Relaxed surfaces of ThMn2Ge2 (I4/mmm)

Miller indices refer to the conventional cell with roughly a = 4.2 Å, c = 11.0 Å. A slab's termination, or an adsorbate's site, needn't be the most stable one. Unless it was free, the lattice is the bulk crystal's, which may come from another functional.

A (001) slab (8 Ge, 8 Mn and 4 Th atoms, net moment 0.9 μB), relaxed in r2SCAN:
20
Lattice="4.1152 0 0 0 8.2304 0 0 0 26.7591" pbc="T T F"
Th 2.058 2.058 8.208
Ge 0 0.042 9.029
Ge 0 4.073 9.029
Mn 0 6.173 10.484
Mn 2.058 0.004 10.578
Mn 2.058 4.111 10.578
Mn 0 2.058 10.667
Ge 2.058 6.173 12.034
Ge 2.058 2.058 12.122
Th 0 0 13.38
Th 0 4.115 13.38
Ge 2.058 6.173 14.637
Ge 2.058 2.058 14.725
Mn 0 6.173 16.092
Mn 2.058 4.12 16.181
Mn 2.058 8.226 16.181
Mn 0 2.058 16.275
Ge 0 4.157 17.73
Ge 0 8.188 17.73
Th 2.058 6.173 18.551

A (001) slab with Cl added as an adsorbate (1 Cl, 16 Ge, 16 Mn and 8 Th atoms, net moment 1.4 μB), relaxed in r2SCAN with the first 22 atoms held:
41
Lattice="8.2304 0 0 0 8.2304 0 0 0 26.7591" pbc="T T F"
Th 2.058 2.058 6.958
Th 6.173 2.058 6.958
Ge 0 0.042 7.779
Ge 4.115 0.042 7.779
Ge 0 4.073 7.779
Ge 4.115 4.073 7.779
Mn 0 6.173 9.234
Mn 4.115 6.173 9.234
Mn 2.058 0.004 9.328
Mn 6.173 0.004 9.328
Mn 2.058 4.111 9.328
Mn 6.173 4.111 9.328
Mn 0 2.058 9.417
Mn 4.115 2.058 9.417
Ge 2.058 6.173 10.784
Ge 6.173 6.173 10.784
Ge 2.058 2.058 10.872
Ge 6.173 2.058 10.872
Th 0 0 12.13
Th 4.115 0 12.13
Th 0 4.115 12.13
Th 4.115 4.115 12.13
Ge 2.068 6.173 13.371
Ge 6.163 6.173 13.371
Ge 2.084 2.058 13.482
Ge 6.146 2.058 13.482
Mn 0 6.173 14.803
Mn 2.093 4.136 14.928
Mn 6.137 4.136 14.928
Mn 4.115 6.173 14.863
Mn 2.093 8.209 14.928
Mn 6.137 8.209 14.928
Mn 0 2.058 14.968
Mn 4.115 2.058 15.113
Ge 0 4.151 16.38
Ge 0 8.195 16.38
Ge 4.115 4.211 16.53
Ge 4.115 8.134 16.53
Th 1.956 6.173 17.437
Th 6.275 6.173 17.437
Cl 0 6.173 19.543

A (001) slab (16 Ge, 16 Mn and 8 Th atoms, net moment 1.7 μB), relaxed in r2SCAN with the first 22 atoms held:
40
Lattice="8.2304 0 0 0 8.2304 0 0 0 26.7591" pbc="T T F"
Th 2.058 2.058 6.958
Th 6.173 2.058 6.958
Ge 0 0.042 7.779
Ge 4.115 0.042 7.779
Ge 0 4.073 7.779
Ge 4.115 4.073 7.779
Mn 0 6.173 9.234
Mn 4.115 6.173 9.234
Mn 2.058 0.004 9.328
Mn 6.173 0.004 9.328
Mn 2.058 4.111 9.328
Mn 6.173 4.111 9.328
Mn 0 2.058 9.417
Mn 4.115 2.058 9.417
Ge 2.058 6.173 10.784
Ge 6.173 6.173 10.784
Ge 2.058 2.058 10.872
Ge 6.173 2.058 10.872
Th 0 0 12.13
Th 4.115 0 12.13
Th 0 4.115 12.13
Th 4.115 4.115 12.13
Ge 2.058 6.173 13.39
Ge 6.173 6.173 13.39
Ge 2.058 2.058 13.474
Ge 6.172 2.058 13.474
Mn 0 6.173 14.841
Mn 4.115 6.173 14.843
Mn 2.058 4.118 14.934
Mn 6.172 4.118 14.934
Mn 2.058 8.228 14.934
Mn 6.172 8.228 14.934
Mn 0 2.058 15.025
Mn 4.115 2.058 15.028
Ge 0 4.16 16.481
Ge 4.115 4.161 16.483
Ge 0 8.185 16.481
Ge 4.115 8.185 16.483
Th 2.056 6.173 17.304
Th 6.174 6.173 17.304
